Relaxed structures from a DFT study of Ni(iPr-amd)2 adsorbed on Al/Ni-terminated NiAl(110) precovered with 12.2 Al per nm²

They can include metastable forms and reference structures, such as a clean host or a free molecule. Learned potentials proposed many of the starting structures, and made any amorphous part.

A slab (Al76C16H34N4Ni57, net moment 1 μB), relaxed in rev-vdW-DF2 with the first 56 atoms held:
187
Lattice="14.112 0 0 -4.704 11.6418 0 0 0 27.5" pbc="T T F"
Ni 0 0 6
Ni 7.056 0 6
Al 4.704 0.832 6
Al 11.76 0.832 6
Ni 2.352 1.663 6
Ni 9.408 1.663 6
Al 0 2.495 6
Al 7.056 2.495 6
Ni 4.704 3.326 6
Ni 11.76 3.326 6
Al 2.352 4.158 6
Al 9.408 4.158 6
Ni 0 4.989 6
Ni 7.056 4.989 6
Al -2.352 5.821 6
Al 4.704 5.821 6
Ni 2.352 6.652 6
Ni 9.408 6.652 6
Al 0 7.484 6
Al 7.056 7.484 6
Ni -2.352 8.316 6
Ni 4.704 8.316 6
Al 2.352 9.147 6
Al 9.408 9.147 6
Ni 0 9.979 6
Ni 7.056 9.979 6
Al -2.352 10.81 6
Al 4.704 10.81 6
Ni 3.528 0 8.037
Ni 10.584 0 8.037
Al 1.176 0.832 8.037
Al 8.232 0.832 8.037
Ni 5.88 1.663 8.037
Ni 12.936 1.663 8.037
Al 3.528 2.495 8.037
Al 10.584 2.495 8.037
Ni 1.176 3.326 8.037
Ni 8.232 3.326 8.037
Al -1.176 4.158 8.037
Al 5.88 4.158 8.037
Ni 3.528 4.989 8.037
Ni 10.584 4.989 8.037
Al 1.176 5.821 8.037
Al 8.232 5.821 8.037
Ni -1.176 6.652 8.037
Ni 5.88 6.652 8.037
Al 3.528 7.484 8.037
Al 10.584 7.484 8.037
Ni 1.176 8.316 8.037
Ni 8.232 8.316 8.037
Al -1.176 9.147 8.037
Al 5.88 9.147 8.037
Ni -3.528 9.979 8.037
Ni 3.528 9.979 8.037
Al 1.176 10.81 8.037
Al 8.232 10.81 8.037
Ni 0.003 0.001 10.029
Ni 9.359 1.67 10.023
Ni 11.766 3.329 10.011
Ni 4.693 3.375 10.049
Ni 0.004 5.006 10.012
Ni 2.342 6.623 9.989
Ni -2.341 8.327 10.044
Ni 4.7 8.34 10.025
Al 9.392 9.127 10.04
Al -2.331 10.834 10.033
Ni 2.363 11.618 10.026
Al 11.755 0.826 10.091
Al 4.747 0.875 10.131
Ni 2.397 1.689 10.065
Al 0.018 2.493 10.105
Al 2.355 4.144 10.11
Al 9.377 4.15 10.104
Ni 7.034 4.951 10.117
Al -2.349 5.836 10.082
Al 4.715 5.828 10.088
Ni 9.387 6.616 10.069
Al 0.01 7.505 10.116
Al 7.042 7.457 10.09
Al 2.319 9.136 10.084
Ni 0.023 10.022 10.052
Ni 7.036 9.966 10.061
Al 4.717 10.824 10.075
Al 7.014 2.486 10.168
Al 1.171 0.839 12.032
Al 10.578 2.473 11.958
Al -1.156 4.154 11.99
Al 1.194 5.815 12.013
Al 3.476 7.493 11.953
Al 10.585 7.479 12.049
Al -1.168 9.165 12.04
Ni -3.516 9.986 11.99
Ni 3.511 9.997 12.037
Al 8.238 10.812 12.034
Ni 3.513 0.017 12.055
Al 8.214 0.834 12.066
Ni 3.582 4.995 12.14
Ni 10.578 5.019 12.128
Ni 8.238 8.315 12.095
Al 5.827 9.108 12.111
Ni 12.931 1.647 12.234
Al 3.641 2.511 12.169
Al 8.205 5.769 12.181
Ni 5.888 6.624 12.197
Ni -1.172 6.672 12.223
Al 1.2 10.881 12.164
Ni 5.894 11.566 12.217
Ni 1.262 3.288 12.287
Ni 8.163 3.279 12.285
Al 5.872 4.122 12.257
Ni 1.138 8.387 12.348
Ni 5.898 1.646 12.804
Al 9.719 3.771 14.102
Al 9.473 9.234 14.088
Al -2.371 10.783 14.067
Al 4.367 6.416 14.17
Al 7.017 7.509 14.227
Al 2.878 8.795 14.189
Al 4.279 11.079 14.206
Al 11.221 1.372 14.264
Al -0.382 3.089 14.315
Al 2.252 4.638 14.25
Al -2.035 5.261 14.26
Al 0.424 6.793 14.34
Al 13.808 0.393 14.432
Al 2.094 1.891 14.419
Al -2.087 7.952 14.427
Al 0.166 9.53 14.454
Al 6.931 10.275 14.458
Al 7.539 1.791 14.606
Al 9.592 6.495 14.557
Al 4.717 0.608 14.739
H 6.052 4.052 15.191
C 6.201 4.365 16.238
H 8.321 4.571 16.229
H 6.106 5.46 16.282
N 7.806 2.522 16.458
N 4.563 0.628 16.744
H 4.033 2.619 16.74
H 5.395 3.931 16.843
C 7.563 3.956 16.77
H 5.277 9.896 16.804
Ni 6.657 0.52 16.902
H 1.836 1.259 16.915
H 1.811 8.123 17.038
H -2.282 10.683 17.007
C 8.807 1.884 17.188
H 10.941 1.996 17.181
H 10.156 3.579 17.172
N 8.534 0.634 17.442
C 3.916 1.783 17.451
C -0.216 11.049 17.464
C 10.088 2.566 17.586
H 0.145 7.88 17.597
H 3.719 9.631 17.584
H -1.423 9.283 17.689
C -1.53 10.374 17.745
C 2.414 1.676 17.752
C 4.739 9.996 17.758
N 0.962 10.631 17.805
H 2.024 2.688 17.942
C 1.165 8.124 17.928
H 10.473 0.186 18.143
C 4.738 11.443 18.241
C 7.645 4.323 18.257
H 7.311 5.366 18.373
H 5.233 9.345 18.496
H 2.214 1.068 18.646
H 5.746 2.131 18.577
H 1.506 7.318 18.596
C 4.66 2.103 18.749
H 10.207 2.611 18.68
H 8.657 4.26 18.671
C 1.246 9.463 18.661
H -1.91 10.626 18.748
H 6.982 3.691 18.863
H 2.301 9.598 18.939
H 4.333 3.075 19.153
H 4.462 1.334 19.513
C 4.323 11.565 19.715
H 3.282 11.235 19.849
H -0.576 9.125 19.858
C 0.461 9.462 19.979
H 9.093 0.966 20.06
H 0.455 10.465 20.433
H 4.972 10.946 20.351
H 0.952 8.775 20.684

A slab (Al76C16H34N4Ni57), relaxed in rev-vdW-DF2 with the first 56 atoms held:
187
Lattice="14.112 0 0 -4.704 11.6418 0 0 0 27.5" pbc="T T F"
Ni 0 0 6
Ni 7.056 0 6
Al 4.704 0.832 6
Al 11.76 0.832 6
Ni 2.352 1.663 6
Ni 9.408 1.663 6
Al 0 2.495 6
Al 7.056 2.495 6
Ni 4.704 3.326 6
Ni 11.76 3.326 6
Al 2.352 4.158 6
Al 9.408 4.158 6
Ni 0 4.989 6
Ni 7.056 4.989 6
Al -2.352 5.821 6
Al 4.704 5.821 6
Ni 2.352 6.652 6
Ni 9.408 6.652 6
Al 0 7.484 6
Al 7.056 7.484 6
Ni -2.352 8.316 6
Ni 4.704 8.316 6
Al 2.352 9.147 6
Al 9.408 9.147 6
Ni 0 9.979 6
Ni 7.056 9.979 6
Al -2.352 10.81 6
Al 4.704 10.81 6
Ni 3.528 0 8.037
Ni 10.584 0 8.037
Al 1.176 0.832 8.037
Al 8.232 0.832 8.037
Ni 5.88 1.663 8.037
Ni 12.936 1.663 8.037
Al 3.528 2.495 8.037
Al 10.584 2.495 8.037
Ni 1.176 3.326 8.037
Ni 8.232 3.326 8.037
Al -1.176 4.158 8.037
Al 5.88 4.158 8.037
Ni 3.528 4.989 8.037
Ni 10.584 4.989 8.037
Al 1.176 5.821 8.037
Al 8.232 5.821 8.037
Ni -1.176 6.652 8.037
Ni 5.88 6.652 8.037
Al 3.528 7.484 8.037
Al 10.584 7.484 8.037
Ni 1.176 8.316 8.037
Ni 8.232 8.316 8.037
Al -1.176 9.147 8.037
Al 5.88 9.147 8.037
Ni -3.528 9.979 8.037
Ni 3.528 9.979 8.037
Al 1.176 10.81 8.037
Al 8.232 10.81 8.037
Ni 14.104 0.009 10.041
Ni 9.413 1.68 9.999
Ni 11.758 3.336 10.032
Ni 0.014 4.992 10.012
Ni 2.345 6.62 10.001
Ni 4.698 8.343 10.026
Al 9.402 9.127 10.041
Al -2.351 10.819 10.049
Ni 2.357 11.614 10.026
Al 11.759 0.826 10.12
Al 4.724 0.857 10.088
Ni 2.371 1.672 10.061
Al 0.009 2.49 10.117
Al 7.037 2.491 10.087
Ni 4.703 3.352 10.097
Al 2.354 4.141 10.117
Al 9.385 4.152 10.068
Ni 7.05 4.972 10.104
Al -2.334 5.84 10.081
Al 4.721 5.828 10.098
Ni 9.399 6.621 10.062
Al 0.002 7.495 10.125
Al 7.04 7.455 10.088
Ni -2.35 8.315 10.051
Al 2.319 9.129 10.083
Ni 7.058 9.949 10.061
Ni 0.004 9.999 10.053
Al 4.739 10.824 10.081
Al 8.274 0.821 11.971
Al 10.573 2.484 12.033
Al -1.149 4.157 12.002
Al 1.174 5.83 12.023
Al 3.484 7.5 11.97
Ni -3.541 9.945 12.033
Ni 3.528 9.983 12.034
Al 8.233 10.802 12.047
Ni 3.527 0.01 12.065
Al 1.18 0.837 12.058
Ni 8.175 3.323 12.137
Ni 3.577 5.015 12.149
Ni 10.589 4.952 12.055
Al 10.558 7.434 12.083
Ni 8.225 8.301 12.066
Al 5.838 9.116 12.127
Al -1.178 9.164 12.054
Al 1.214 10.844 12.121
Ni 5.88 1.691 12.222
Al 3.559 2.529 12.166
Al 5.881 4.168 12.23
Al 8.249 5.797 12.202
Ni 5.926 6.637 12.243
Ni 12.946 1.634 12.277
Ni 1.222 3.305 12.318
Ni -1.214 6.699 12.293
Ni 5.919 11.579 12.33
Ni 1.128 8.384 12.351
Al 9.404 9.138 14.089
Al -2.398 10.794 14.082
Al 4.726 0.82 14.24
Al 7.432 1.944 14.197
Al 9.47 3.921 14.152
Al 11.913 5.284 14.198
Al 4.395 6.417 14.184
Al 2.864 8.818 14.209
Al 4.197 11.158 14.214
Al 2.224 4.689 14.254
Al 7.087 7.497 14.291
Al 13.828 0.382 14.43
Al 11.249 1.477 14.382
Al -0.391 3.141 14.353
Al 0.421 6.867 14.356
Al 2.13 1.912 14.55
Al -2.114 7.994 14.468
Al 0.166 9.667 14.512
Al 6.881 10.311 14.479
Al 9.567 6.534 15.289
H 6.184 4.323 15.541
H 5.095 3.325 16.535
C 5.768 4.195 16.554
H 5.177 5.09 16.784
H 9.997 9.626 16.767
H -1.809 5.718 17
H 3.34 7.532 17.116
H 7.484 3.116 17.168
H 10.791 3.784 17.225
N 9.623 6.326 17.321
H 4.546 9.933 17.383
H 7.917 10.997 17.405
C 6.901 3.976 17.549
C 9.097 5.047 17.603
N 7.799 5.135 17.551
Ni 7.746 7.035 17.611
H -3.845 11.144 17.645
H 9.321 2.914 17.726
H -3.128 7.82 17.661
C 9.838 10.134 17.729
N 5.944 7.609 17.836
N 7.636 8.973 17.835
C 9.911 3.825 17.882
H 5.872 11.007 17.874
C -2.031 6.037 18.03
C 6.317 8.898 17.96
C 10.778 6.841 18.117
C 5.371 10.057 18.099
C 8.358 10.229 18.075
C 3.45 7.522 18.211
H 4.862 5.955 18.375
H -1.202 6.685 18.353
H -3.72 9.601 18.514
H 2.692 6.837 18.621
C 4.846 7.026 18.616
H 3.23 8.528 18.594
H -2.033 5.152 18.681
H 5.775 2.753 18.932
H 10.26 3.832 18.928
C 6.429 3.637 18.964
H 4.942 10.119 19.11
H 5.868 4.466 19.414
C 8.214 10.698 19.53
H 7.285 3.411 19.618
C 10.366 7.051 19.574
H 9.451 7.658 19.644
H 13.466 0 19.676
H 7.168 10.864 19.819
H 10.172 6.085 20.069
C 5.084 7.154 20.126
H -2.941 7.556 20.13
H 8.641 9.945 20.211
H 6.076 6.761 20.396
H 5.037 8.205 20.449
H 4.322 6.594 20.689

A slab (Al76C16H34N4Ni57), relaxed in rev-vdW-DF2 with the first 56 atoms held:
187
Lattice="14.112 0 0 -4.704 11.6418 0 0 0 27.5" pbc="T T F"
Ni 0 0 6
Ni 7.056 0 6
Al 4.704 0.832 6
Al 11.76 0.832 6
Ni 2.352 1.663 6
Ni 9.408 1.663 6
Al 0 2.495 6
Al 7.056 2.495 6
Ni 4.704 3.326 6
Ni 11.76 3.326 6
Al 2.352 4.158 6
Al 9.408 4.158 6
Ni 0 4.989 6
Ni 7.056 4.989 6
Al -2.352 5.821 6
Al 4.704 5.821 6
Ni 2.352 6.652 6
Ni 9.408 6.652 6
Al 0 7.484 6
Al 7.056 7.484 6
Ni -2.352 8.316 6
Ni 4.704 8.316 6
Al 2.352 9.147 6
Al 9.408 9.147 6
Ni 0 9.979 6
Ni 7.056 9.979 6
Al -2.352 10.81 6
Al 4.704 10.81 6
Ni 3.528 0 8.037
Ni 10.584 0 8.037
Al 1.176 0.832 8.037
Al 8.232 0.832 8.037
Ni 5.88 1.663 8.037
Ni 12.936 1.663 8.037
Al 3.528 2.495 8.037
Al 10.584 2.495 8.037
Ni 1.176 3.326 8.037
Ni 8.232 3.326 8.037
Al -1.176 4.158 8.037
Al 5.88 4.158 8.037
Ni 3.528 4.989 8.037
Ni 10.584 4.989 8.037
Al 1.176 5.821 8.037
Al 8.232 5.821 8.037
Ni -1.176 6.652 8.037
Ni 5.88 6.652 8.037
Al 3.528 7.484 8.037
Al 10.584 7.484 8.037
Ni 1.176 8.316 8.037
Ni 8.232 8.316 8.037
Al -1.176 9.147 8.037
Al 5.88 9.147 8.037
Ni -3.528 9.979 8.037
Ni 3.528 9.979 8.037
Al 1.176 10.81 8.037
Al 8.232 10.81 8.037
Ni 9.423 1.69 10.01
Ni 11.776 3.319 10.021
Ni -0.02 4.968 10.002
Ni -2.353 8.322 10.046
Ni 0.005 9.966 10.046
Al -2.344 10.812 10.034
Ni 2.355 11.635 10.024
Ni -0.005 0.011 10.05
Al 4.719 0.842 10.061
Al 11.76 0.821 10.129
Ni 2.376 1.655 10.061
Al 0.016 2.489 10.126
Al 7.047 2.494 10.076
Ni 4.699 3.345 10.076
Al 2.339 4.141 10.095
Al 9.421 4.174 10.102
Ni 7.061 4.965 10.074
Al 4.711 5.827 10.095
Al 11.754 5.827 10.124
Ni 9.398 6.643 10.057
Ni 2.351 6.659 10.054
Al -0.025 7.465 10.087
Al 7.045 7.468 10.078
Ni 4.698 8.326 10.071
Al 2.357 9.144 10.059
Al 9.401 9.142 10.055
Ni 7.05 9.964 10.058
Al 4.729 10.822 10.096
Ni 3.516 0.003 12.042
Al 8.264 0.823 11.989
Al 10.595 2.491 12.025
Al -1.175 4.163 12.021
Al 1.146 5.803 12.008
Ni -3.483 9.986 12.032
Al 1.185 0.851 12.066
Al 3.555 2.524 12.139
Ni 8.209 3.311 12.111
Ni 3.537 4.995 12.11
Al 8.202 5.783 12.133
Al 3.512 7.481 12.141
Al 10.588 7.49 12.054
Ni 1.188 8.301 12.073
Ni 8.235 8.3 12.084
Al 5.849 9.117 12.14
Al -1.131 9.155 12.1
Ni 3.518 9.965 12.09
Al 1.165 10.825 12.079
Al 8.233 10.803 12.059
Ni 5.854 1.652 12.153
Al 5.892 4.132 12.172
Ni 5.898 6.653 12.191
Ni 12.964 1.634 12.283
Ni 10.552 5.033 12.296
Ni 1.242 3.327 12.365
Ni -1.194 6.709 12.351
Ni 5.89 11.554 12.367
Al 4.712 5.849 14.144
Al 9.444 9.198 14.073
Al 2.259 9.287 14.093
Al -2.351 10.815 14.11
Al 4.702 0.798 14.184
Al 7.299 2.014 14.161
Al 9.52 3.65 14.235
Al -0.364 3.084 14.34
Al 2.198 4.804 14.279
Al -2.002 5.241 14.344
Al 0.472 7.098 14.271
Al 7.02 7.487 14.268
Al 4.188 11.194 14.254
Al 11.314 1.434 14.359
Al 13.867 0.356 14.461
Al 2.153 1.973 14.521
Al 9.596 6.429 14.497
Al -2.135 7.971 14.542
Al 6.873 10.273 14.521
Al -0.09 9.775 15.335
H 2.616 7.717 16.405
H 6.186 0.464 16.76
H 9.647 9.428 16.985
H 9.968 5.509 17.144
H 3.717 0.795 17.209
H 2.12 5.341 17.204
H 3.914 6.866 17.26
N -0.057 9.87 17.34
C 2.911 7.302 17.38
H 1.987 9.701 17.404
H -1.044 3.707 17.53
H -4.285 11.089 17.584
H 0.713 3.903 17.682
N 0.527 6.6 17.663
C 6.343 0.116 17.792
C 1.938 6.229 17.847
Ni -0.797 8.057 17.812
C -0.428 5.713 17.947
H 9.915 7.11 17.891
C 9.678 10.044 17.895
C -1.244 10.43 17.891
H 7.418 0.214 18.004
C 3.224 0.256 18.031
H 2.153 0.49 18.002
N -1.607 6.339 18.036
C 1.246 10.288 17.964
C -0.252 4.226 18.091
C 10.045 6.041 18.104
H 2.987 8.119 18.111
N -2.029 9.444 18.2
H 8.695 9.974 18.386
H 5.806 0.786 18.479
H 11.52 4.643 18.716
H 9.211 5.708 18.741
C 11.39 5.739 18.762
C -3.348 9.545 18.848
H 3.633 0.634 18.983
H -0.313 3.906 19.143
H 10.51 8.509 19.099
C 2.265 5.859 19.302
H 3.327 5.581 19.388
C 1.288 9.881 19.436
H 1.037 8.816 19.56
H 1.664 5.017 19.67
H 2.293 10.059 19.849
H 2.085 6.722 19.963
H 0.572 10.472 20.031
H -3.177 11.398 20.027
C 11.443 6.126 20.249
C -3.294 10.316 20.171
H -2.729 7.216 20.382
H -1.722 5.792 20.698
H 9.879 10.152 20.719
H 10.612 5.663 20.804
H -2.465 9.955 20.798

A slab (Al76C16H34N4Ni57), relaxed in rev-vdW-DF2 with the first 56 atoms held:
187
Lattice="14.112 0 0 -4.704 11.6418 0 0 0 27.5" pbc="T T F"
Ni 0 0 6
Ni 7.056 0 6
Al 4.704 0.832 6
Al 11.76 0.832 6
Ni 2.352 1.663 6
Ni 9.408 1.663 6
Al 0 2.495 6
Al 7.056 2.495 6
Ni 4.704 3.326 6
Ni 11.76 3.326 6
Al 2.352 4.158 6
Al 9.408 4.158 6
Ni 0 4.989 6
Ni 7.056 4.989 6
Al -2.352 5.821 6
Al 4.704 5.821 6
Ni 2.352 6.652 6
Ni 9.408 6.652 6
Al 0 7.484 6
Al 7.056 7.484 6
Ni -2.352 8.316 6
Ni 4.704 8.316 6
Al 2.352 9.147 6
Al 9.408 9.147 6
Ni 0 9.979 6
Ni 7.056 9.979 6
Al -2.352 10.81 6
Al 4.704 10.81 6
Ni 3.528 0 8.037
Ni 10.584 0 8.037
Al 1.176 0.832 8.037
Al 8.232 0.832 8.037
Ni 5.88 1.663 8.037
Ni 12.936 1.663 8.037
Al 3.528 2.495 8.037
Al 10.584 2.495 8.037
Ni 1.176 3.326 8.037
Ni 8.232 3.326 8.037
Al -1.176 4.158 8.037
Al 5.88 4.158 8.037
Ni 3.528 4.989 8.037
Ni 10.584 4.989 8.037
Al 1.176 5.821 8.037
Al 8.232 5.821 8.037
Ni -1.176 6.652 8.037
Ni 5.88 6.652 8.037
Al 3.528 7.484 8.037
Al 10.584 7.484 8.037
Ni 1.176 8.316 8.037
Ni 8.232 8.316 8.037
Al -1.176 9.147 8.037
Al 5.88 9.147 8.037
Ni -3.528 9.979 8.037
Ni 3.528 9.979 8.037
Al 1.176 10.81 8.037
Al 8.232 10.81 8.037
Ni 9.414 1.69 10.009
Ni 11.747 3.32 10.008
Ni 0.004 4.979 10.032
Ni 2.35 6.638 9.999
Ni -2.344 8.309 10.044
Ni 4.697 8.34 10.027
Al -2.349 10.827 10.038
Ni 2.358 11.618 10.036
Ni -0.001 0.004 10.056
Al 11.758 0.819 10.12
Al 4.716 0.856 10.076
Ni 2.356 1.687 10.069
Al -0.015 2.475 10.078
Al 7.044 2.49 10.089
Ni 4.711 3.34 10.106
Al 2.375 4.16 10.068
Al 9.406 4.173 10.114
Ni 7.058 4.966 10.099
Al 4.722 5.821 10.086
Al 11.751 5.825 10.111
Ni 9.391 6.642 10.061
Al 0.003 7.489 10.116
Al 7.04 7.461 10.085
Al 2.321 9.133 10.086
Al 9.407 9.14 10.05
Ni -0.001 10.004 10.061
Ni 7.053 9.961 10.057
Al 4.733 10.827 10.086
Al 8.27 0.822 11.995
Al 10.585 2.488 12.018
Al -1.202 4.154 11.995
Al 1.192 5.827 12.02
Al 3.494 7.485 11.983
Ni -3.504 10.013 12.037
Ni 3.532 9.974 12.045
Ni 3.526 0.005 12.051
Al 1.192 0.875 12.11
Ni 8.185 3.303 12.148
Ni 1.165 3.355 12.062
Ni 3.586 4.982 12.139
Al 10.582 7.48 12.055
Ni 8.236 8.312 12.066
Al 5.842 9.106 12.114
Al -1.167 9.153 12.052
Al 1.217 10.832 12.127
Al 8.248 10.804 12.064
Ni 5.84 1.674 12.185
Al 3.506 2.516 12.195
Al 5.881 4.143 12.235
Al 8.205 5.788 12.165
Ni 5.888 6.62 12.204
Ni 12.969 1.625 12.261
Ni 10.539 5.011 12.305
Ni -1.185 6.675 12.253
Ni 1.151 8.37 12.333
Ni 5.928 11.566 12.328
Al 9.458 9.168 14.083
Al -2.341 10.809 14.112
Al 4.682 0.811 14.204
Al 7.315 1.938 14.205
Al -0.181 2.992 14.202
Al 2.269 4.412 14.156
Al 4.365 6.335 14.202
Al 7.033 7.484 14.239
Al 2.892 8.786 14.23
Al 4.187 11.16 14.229
Al 11.365 1.438 14.325
Al 9.53 3.623 14.251
Al -1.977 5.167 14.327
Al 0.52 6.834 14.356
Al -2.051 7.916 14.412
Al 9.631 6.407 14.548
Al 0.201 9.628 14.494
Al 6.878 10.285 14.467
Al 13.884 0.296 14.608
Al 2.19 1.786 15.245
H 4.6 3.223 16.453
H 0.384 4.485 16.644
H -2.944 8.894 16.845
H 4.973 0.868 17.181
H 12.064 4.033 17.243
H 7.236 9.575 17.191
N 2.379 1.8 17.274
H 2.284 3.849 17.338
C 4.359 3.436 17.505
H -0.455 5.791 17.493
H 10.572 2.562 17.588
C -0.078 4.762 17.601
H 10.353 0.804 17.669
H 4.501 4.517 17.658
H 9.689 9.355 17.686
C 2.933 0.599 17.773
Ni 0.572 1.08 17.837
N -0.867 2.415 17.837
C 2.901 3.091 17.84
C -3.382 9.049 17.842
H -0.077 10.919 17.882
C 4.395 0.347 17.955
C -1.225 3.833 17.963
H 5.854 10.392 17.954
N -2.75 11.425 18.029
C 12.349 1.462 18.081
C 10.861 1.657 18.139
H 5.082 2.912 18.147
N 12.985 0.282 18.166
C 6.809 9.887 18.156
H 0.688 4.766 18.39
H 10.743 8.084 18.372
H -1.51 9.811 18.501
C -2.572 10.091 18.607
H 6.59 8.976 18.737
H 4.734 0.704 18.942
C 7.795 10.77 18.929
H 8.684 10.151 19.092
H 10.492 1.749 19.171
C 2.646 3.16 19.344
C 12.406 4.185 19.379
H -1.946 5.259 19.434
H 1.592 2.941 19.577
H 11.511 3.626 19.681
H 2.89 4.164 19.723
H 3.274 2.437 19.889
H -0.907 3.975 20.108
C -2.872 10.155 20.11
H -3.884 10.533 20.304
C 7.27 11.133 20.326
H 6.284 11.615 20.285
H -2.78 9.154 20.555
H -2.161 10.826 20.615
H 12.671 0.17 20.84
H 7.165 10.221 20.933

A slab (Al76Ni56), relaxed in rev-vdW-DF2 with the first 56 atoms held:
132
Lattice="14.112 0 0 -4.704 11.6418 0 0 0 27.5" pbc="T T F"
Ni 0 0 6
Ni 7.056 0 6
Al 4.704 0.832 6
Al 11.76 0.832 6
Ni 2.352 1.663 6
Ni 9.408 1.663 6
Al 0 2.495 6
Al 7.056 2.495 6
Ni 4.704 3.326 6
Ni 11.76 3.326 6
Al 2.352 4.158 6
Al 9.408 4.158 6
Ni 0 4.989 6
Ni 7.056 4.989 6
Al -2.352 5.821 6
Al 4.704 5.821 6
Ni 2.352 6.652 6
Ni 9.408 6.652 6
Al 0 7.484 6
Al 7.056 7.484 6
Ni -2.352 8.316 6
Ni 4.704 8.316 6
Al 2.352 9.147 6
Al 9.408 9.147 6
Ni 0 9.979 6
Ni 7.056 9.979 6
Al -2.352 10.81 6
Al 4.704 10.81 6
Ni 3.528 0 8.037
Ni 10.584 0 8.037
Al 1.176 0.832 8.037
Al 8.232 0.832 8.037
Ni 5.88 1.663 8.037
Ni 12.936 1.663 8.037
Al 3.528 2.495 8.037
Al 10.584 2.495 8.037
Ni 1.176 3.326 8.037
Ni 8.232 3.326 8.037
Al -1.176 4.158 8.037
Al 5.88 4.158 8.037
Ni 3.528 4.989 8.037
Ni 10.584 4.989 8.037
Al 1.176 5.821 8.037
Al 8.232 5.821 8.037
Ni -1.176 6.652 8.037
Ni 5.88 6.652 8.037
Al 3.528 7.484 8.037
Al 10.584 7.484 8.037
Ni 1.176 8.316 8.037
Ni 8.232 8.316 8.037
Al -1.176 9.147 8.037
Al 5.88 9.147 8.037
Ni -3.528 9.979 8.037
Ni 3.528 9.979 8.037
Al 1.176 10.81 8.037
Al 8.232 10.81 8.037
Ni 14.108 0.006 10.044
Ni 9.415 1.694 10.001
Ni 11.769 3.323 10.021
Ni -0.009 4.994 10.02
Ni 2.344 6.623 10.001
Ni -2.349 8.311 10.043
Ni 4.699 8.341 10.03
Al 9.397 9.135 10.038
Al -2.342 10.824 10.039
Ni 2.356 11.618 10.03
Al 11.758 0.825 10.12
Al 4.72 0.853 10.079
Ni 2.368 1.678 10.056
Al 0.01 2.492 10.115
Al 7.043 2.494 10.086
Ni 4.705 3.349 10.097
Al 2.35 4.144 10.107
Al 9.41 4.172 10.107
Ni 7.055 4.968 10.097
Al 4.716 5.823 10.086
Al 11.75 5.825 10.114
Ni 9.392 6.639 10.056
Al 0.001 7.491 10.12
Al 7.039 7.463 10.08
Al 2.322 9.128 10.083
Ni 0.006 9.994 10.051
Ni 7.049 9.965 10.051
Al 4.733 10.83 10.083
Al 8.272 0.828 11.983
Al 10.585 2.49 12.018
Al -1.175 4.159 12.016
Al 1.174 5.827 12.018
Al 3.487 7.488 11.983
Ni -3.529 9.979 12
Ni 3.527 9.979 12.034
Ni 3.53 0.004 12.063
Al 1.185 0.841 12.059
Ni 8.185 3.313 12.136
Ni 3.574 5.004 12.135
Al 10.575 7.476 12.059
Ni 8.228 8.315 12.062
Al 5.839 9.115 12.12
Al -1.174 9.154 12.051
Al 1.216 10.844 12.12
Al 8.229 10.805 12.051
Ni 5.862 1.681 12.189
Al 3.553 2.525 12.159
Al 5.88 4.158 12.234
Al 8.206 5.792 12.159
Ni 5.897 6.635 12.19
Ni 12.955 1.638 12.257
Ni 1.22 3.304 12.289
Ni 10.541 5.012 12.284
Ni -1.196 6.679 12.26
Ni 1.149 8.391 12.333
Ni 5.906 11.567 12.335
Al 9.437 9.186 14.082
Al -2.382 10.771 14.082
Al 4.728 0.823 14.241
Al 7.337 1.952 14.197
Al 9.526 3.645 14.237
Al 2.233 4.674 14.238
Al 4.423 6.363 14.196
Al 7.033 7.494 14.24
Al 2.885 8.795 14.222
Al 4.168 11.164 14.222
Al 11.302 1.431 14.346
Al -0.339 3.08 14.328
Al -2.014 5.234 14.329
Al 0.458 6.887 14.346
Al 13.852 0.351 14.452
Al -2.092 7.964 14.451
Al 0.182 9.674 14.496
Al 6.873 10.284 14.496
Al 2.156 1.893 14.554
Al 9.604 6.422 14.555
